Relaxed structures: Co

Biaxial strain was applied to pure Co in the (001) plane. Positive strain is tensile. The atoms and the rest of the lattice relaxed, so that the only stress is the imposed one.

Co (P4132), spin-polarized, relaxed in PBEsol:
{"group": "P4_132", "cell": {"a": 5.963}, "sites": [["Co", "8c", 0.0569, 0.0569, 0.0569], ["Co", "12d", 0.0511, 0.875, 0.6989]]}

Co (P4132), -1.2% biaxial strain in the (001) plane, spin-polarized, relaxed in PBEsol:
{"group": "P4_12_12", "cell": {"a": 5.891, "c": 6.038}, "sites": [["Co", "4a", 0.0513, 0.9487, 0.25], ["Co", "8b", 0.0572, 0.3074, 0.0687], ["Co", "8b", 0.1232, 0.6998, 0.9262]]}

Co (P4132), -2.4% biaxial strain in the (001) plane, spin-polarized, relaxed in PBEsol:
{"group": "P4_12_12", "cell": {"a": 5.82, "c": 6.119}, "sites": [["Co", "4a", 0.0514, 0.9486, 0.25], ["Co", "8b", 0.0575, 0.3078, 0.0695], ["Co", "8b", 0.1212, 0.7007, 0.9265]]}

Co (P4132), -3.6% biaxial strain in the (001) plane, spin-polarized, relaxed in PBEsol:
{"group": "P4_12_12", "cell": {"a": 5.748, "c": 6.205}, "sites": [["Co", "4a", 0.0514, 0.9486, 0.25], ["Co", "8b", 0.058, 0.3083, 0.0707], ["Co", "8b", 0.119, 0.7016, 0.927]]}

Co (P4132), -3.6% biaxial strain in the (001) plane, other dimensions held, spin-polarized, relaxed in PBEsol:
{"group": "P4_12_12", "cell": {"a": 5.748, "c": 5.963}, "sites": [["Co", "4a", 0.0508, 0.9492, 0.25], ["Co", "8b", 0.0576, 0.308, 0.0686], ["Co", "8b", 0.1223, 0.7009, 0.9257]]}
